Relaxed surfaces of V9B22Ir2Os3 (P-6m2)

Miller indices refer to the conventional cell with roughly a = 3.0 Å, c = 40.8 Å. A slab's termination, or an adsorbate's site, needn't be the most stable one. Unless it was free, the lattice is the bulk crystal's, which may come from another functional.

A (0001) slab (22 B, 2 Ir, 3 Os and 9 V atoms), relaxed in r2SCAN with the first 28 atoms held:
36
Lattice="2.9575 0 0 -1.4788 2.5613 0 0 0 53.52" pbc="T T F"
B 1.479 0.854 11.745
B 0 1.708 11.739
V 0 0 13.263
B 1.479 0.854 14.773
B 0 1.708 14.774
V 0 0 16.288
B 1.479 0.854 17.799
B 0 1.708 17.8
V 0 0 19.314
B 1.479 0.854 20.828
B 0 1.708 20.828
V 0 0 22.34
B 1.479 0.854 23.855
B 0 1.708 23.854
V 0 0 25.364
B 1.479 0.854 26.883
B 0 1.708 26.889
V 0 0 28.394
B 1.479 0.854 29.919
B 0 1.708 29.924
V 0 0 31.348
Ir 0 1.708 33.429
B 0 0 34.751
Os 0 1.708 36.236
B 0 0 37.617
B 0 1.708 38.417
Os 0 0 39.835
B 0 1.708 41.252
V 0 0 7.339
B 1.479 0.854 8.679
B 0 1.708 8.679
V 0 0 10.243
B 0 0 42.048
Os 0 1.708 43.419
B 0 0 44.977
Ir 0 1.708 46.184

A (10-19) slab (110 B, 10 Ir, 15 Os and 45 V atoms), relaxed in r2SCAN with the first 114 atoms held:
180
Lattice="2.9575 0 0 1.4788 47.072 0 0 0 30.138" pbc="T T F"
V 2.958 0.258 11.616
B 1.479 2 11.615
B 2.958 35.17 11.64
V 1.479 36.908 11.637
B 2.958 38.644 11.633
B 2.958 45.595 11.62
B 2.958 10.951 11.746
Ir 1.479 9.38 11.843
Os 1.479 16.637 12.002
B 2.958 14.984 12.053
V 1.479 6.729 12.313
Os 1.479 20.611 12.276
B 2.958 22.324 12.259
B 2.958 5.07 12.36
B 1.479 31.27 12.387
V 2.958 33.017 12.389
B 1.479 34.751 12.384
B 1.479 41.702 12.372
V 2.958 43.439 12.368
B 1.479 45.178 12.365
B 1.479 1.169 13.107
V 2.958 2.9 13.099
B 1.479 4.647 13.102
B 2.958 13.449 13.149
B 1.479 18.571 13.089
B 2.958 27.369 13.134
V 1.479 29.121 13.139
B 2.958 30.857 13.134
B 2.958 37.809 13.122
V 1.479 39.546 13.119
B 2.958 41.285 13.116
Os 1.479 11.828 13.218
B 2.958 17.455 13.441
Ir 1.479 23.058 13.65
B 2.958 0.746 13.848
V 2.958 46.076 13.849
V 2.958 25.291 13.925
B 1.479 26.956 13.881
B 1.479 33.916 13.873
V 2.958 35.654 13.87
B 1.479 37.39 13.866
B 1.479 44.341 13.853
B 1.479 9.697 13.979
Ir 2.958 8.126 14.076
Os 2.958 15.383 14.236
B 1.479 13.73 14.286
V 2.958 5.475 14.546
Os 2.958 19.357 14.509
B 1.479 21.07 14.492
B 1.479 3.815 14.593
B 2.958 30.015 14.62
V 1.479 31.763 14.622
B 2.958 33.497 14.617
B 2.958 40.448 14.605
V 1.479 42.185 14.601
B 2.958 43.924 14.598
V 1.479 1.645 15.332
B 2.958 3.393 15.335
B 2.958 17.317 15.322
B 1.479 40.031 15.349
B 1.479 46.987 15.34
B 1.479 12.195 15.383
B 1.479 26.115 15.367
V 2.958 27.867 15.372
B 1.479 29.602 15.367
B 1.479 36.554 15.355
V 2.958 38.292 15.352
Os 2.958 10.574 15.451
B 1.479 16.201 15.674
Ir 2.958 21.804 15.884
B 2.958 25.701 16.114
B 2.958 32.661 16.106
V 1.479 34.399 16.103
B 2.958 36.135 16.099
B 2.958 43.087 16.087
V 1.479 44.822 16.082
B 2.958 46.564 16.081
B 2.958 8.443 16.213
V 1.479 24.037 16.159
Ir 1.479 6.872 16.309
B 2.958 12.475 16.519
Os 1.479 14.129 16.469
Os 1.479 18.102 16.742
B 2.958 19.815 16.725
B 2.958 2.561 16.826
V 1.479 4.221 16.779
B 1.479 39.194 16.838
V 2.958 40.931 16.834
B 1.479 42.67 16.832
B 1.479 28.761 16.853
V 2.958 30.508 16.856
B 1.479 32.242 16.85
V 2.958 0.391 17.566
B 1.479 2.139 17.568
B 2.958 10.941 17.616
B 1.479 16.063 17.555
B 2.958 24.861 17.6
V 1.479 26.613 17.605
B 2.958 28.348 17.601
B 2.958 35.3 17.588
V 1.479 37.038 17.585
B 2.958 38.776 17.583
B 2.958 45.733 17.573
Os 1.479 9.319 17.684
B 2.958 14.946 17.907
Ir 1.479 20.55 18.117
B 1.479 24.447 18.347
B 1.479 31.407 18.34
V 2.958 33.145 18.337
B 1.479 34.881 18.332
B 1.479 41.832 18.32
V 2.958 43.567 18.315
B 1.479 45.309 18.314
V 2.958 22.783 18.392
Ir 1.479 11.741 7.6
B 2.958 13.13 7.575
B 2.958 7.529 7.874
V 1.479 9.103 8.001
B 1.479 6.973 8.412
B 1.479 3.661 8.643
V 2.958 5.307 8.721
Os 1.479 14.288 8.8
B 2.958 15.901 8.816
B 2.958 3.118 9.15
B 1.479 46.869 9.401
V 1.479 1.468 9.492
B 1.479 12.115 9.601
Ir 2.958 10.494 9.696
B 1.479 16.231 9.742
Os 2.958 17.782 9.927
B 2.958 46.326 9.911
B 1.479 6.268 10.08
V 2.958 7.916 10.067
B 2.958 42.998 10.149
V 1.479 44.672 10.25
B 1.479 42.448 10.657
B 2.958 2.419 10.836
B 2.958 5.856 10.85
V 1.479 4.13 10.878
B 1.479 14.699 10.927
B 2.958 19.723 10.938
B 1.479 39.114 10.939
Os 2.958 13.044 11.009
V 2.958 40.797 11.009
B 1.479 18.772 11.144
B 1.479 11.197 18.649
Os 2.958 12.867 18.661
Os 2.958 16.885 18.925
B 1.479 18.56 18.928
V 1.479 39.678 18.946
B 2.958 41.362 19.015
B 2.958 27.521 19.102
V 1.479 29.257 19.076
B 2.958 30.98 19.125
B 2.958 38.027 19.297
V 2.958 35.799 19.705
B 2.958 14.728 19.802
B 1.479 23.661 19.843
V 2.958 25.383 19.825
B 1.479 37.476 19.805
B 1.479 27.102 19.876
B 1.479 13.781 20.035
B 1.479 34.141 20.043
Ir 2.958 19.4 20.282
V 1.479 31.916 20.462
V 1.479 21.606 20.581
B 2.958 23.247 20.617
B 2.958 33.595 20.553
B 2.958 30.259 20.813
Os 1.479 15.693 20.995
V 2.958 28.044 21.219
B 2.958 17.248 21.258
B 1.479 29.713 21.313
B 1.479 26.395 21.558
V 1.479 24.2 21.967
B 2.958 25.854 22.064
Ir 1.479 18.291 22.305
B 2.958 22.542 22.266
V 2.958 20.392 22.654
B 1.479 21.963 22.794
